Relaxed crystal structures

CsPd4CdP2 (P4/mmm), relaxed in r2SCAN:
{"group": "P4/mmm", "cell": {"a": 4.07, "c": 10.79}, "sites": [["Cs", "1a", 0, 0, 0], ["Cd", "1b", 0, 0, 0.5], ["Pd", "4i", 0, 0.5, 0.3221], ["P", "2h", 0.5, 0.5, 0.223]]}

CsPd4CdTe2 (P4/mmm), relaxed in r2SCAN:
{"group": "P4/mmm", "cell": {"a": 4.663, "c": 9.668}, "sites": [["Cs", "1a", 0, 0, 0], ["Cd", "1b", 0, 0, 0.5], ["Pd", "4i", 0, 0.5, 0.3512], ["Te", "2h", 0.5, 0.5, 0.2319]]}

Pd5CdTe2 (I4/mmm), no spin, relaxed in r2SCAN:
{"group": "I4/mmm", "cell": {"a": 4.036, "c": 20.206}, "sites": [["Cd", "2a", 0, 0, 0], ["Pd", "2b", 0, 0, 0.5], ["Pd", "8g", 0, 0.5, 0.0989], ["Te", "4e", 0.5, 0.5, 0.1813]]}

Pd3CdPb2 (P6/mmm), relaxed in r2SCAN:
{"group": "P6/mmm", "cell": {"a": 5.731, "c": 4.551}, "sites": [["Cd", "1a", 0, 0, 0], ["Pd", "3f", 0.5, 0, 0], ["Pb", "2d", "1/3", "2/3", 0.5]]}

RhPd2CdPb2 (Cmmm), relaxed in r2SCAN:
{"group": "Cmmm", "cell": {"a": 5.604, "b": 10.063, "c": 4.502}, "sites": [["Cd", "2a", 0, 0, 0], ["Rh", "2b", 0.5, 0, 0], ["Pd", "4e", 0.25, 0.25, 0], ["Pb", "4j", 0, 0.341, 0.5]]}

Pd3CdTlPb (P-6m2), relaxed in r2SCAN:
{"group": "P-6m2", "cell": {"a": 5.672, "c": 4.59}, "sites": [["Cd", "1a", 0, 0, 0], ["Pd", "3j", 0.4998, 0.5002, 0], ["Tl", "1d", "1/3", "2/3", 0.5], ["Pb", "1f", "2/3", "1/3", 0.5]]}

Pd3CdTl2 (P6/mmm), no spin, relaxed in r2SCAN:
{"group": "P6/mmm", "cell": {"a": 5.651, "c": 4.594}, "sites": [["Cd", "1a", 0, 0, 0], ["Pd", "3f", 0.5, 0, 0], ["Tl", "2d", "1/3", "2/3", 0.5]]}

Pd3CdTl2 (P6/mmm), relaxed in HSE06:
{"group": "P6/mmm", "cell": {"a": 5.65, "c": 4.659}, "sites": [["Cd", "1a", 0, 0, 0], ["Pd", "3f", 0.5, 0, 0], ["Tl", "2d", "1/3", "2/3", 0.5]]}

Pd2AuCdTl2 (Cmmm), no spin, relaxed in r2SCAN:
{"group": "Cmmm", "cell": {"a": 5.812, "b": 9.589, "c": 4.738}, "sites": [["Cd", "2a", 0, 0, 0], ["Au", "2b", 0.5, 0, 0], ["Pd", "4e", 0.25, 0.25, 0], ["Tl", "4j", 0, 0.3127, 0.5]]}

Pd2PtCdPb2 (Cmmm), no spin, relaxed in r2SCAN:
{"group": "Cmmm", "cell": {"a": 5.782, "b": 9.78, "c": 4.601}, "sites": [["Cd", "2a", 0, 0, 0], ["Pt", "2b", 0.5, 0, 0], ["Pd", "4e", 0.25, 0.25, 0], ["Pb", "4j", 0, 0.3314, 0.5]]}

Pd2PtCdTl2 (Cmmm), relaxed in r2SCAN:
{"group": "Cmmm", "cell": {"a": 5.617, "b": 9.852, "c": 4.61}, "sites": [["Cd", "2a", 0, 0, 0], ["Pt", "2b", 0.5, 0, 0], ["Pd", "4e", 0.25, 0.25, 0], ["Tl", "4j", 0, 0.336, 0.5]]}
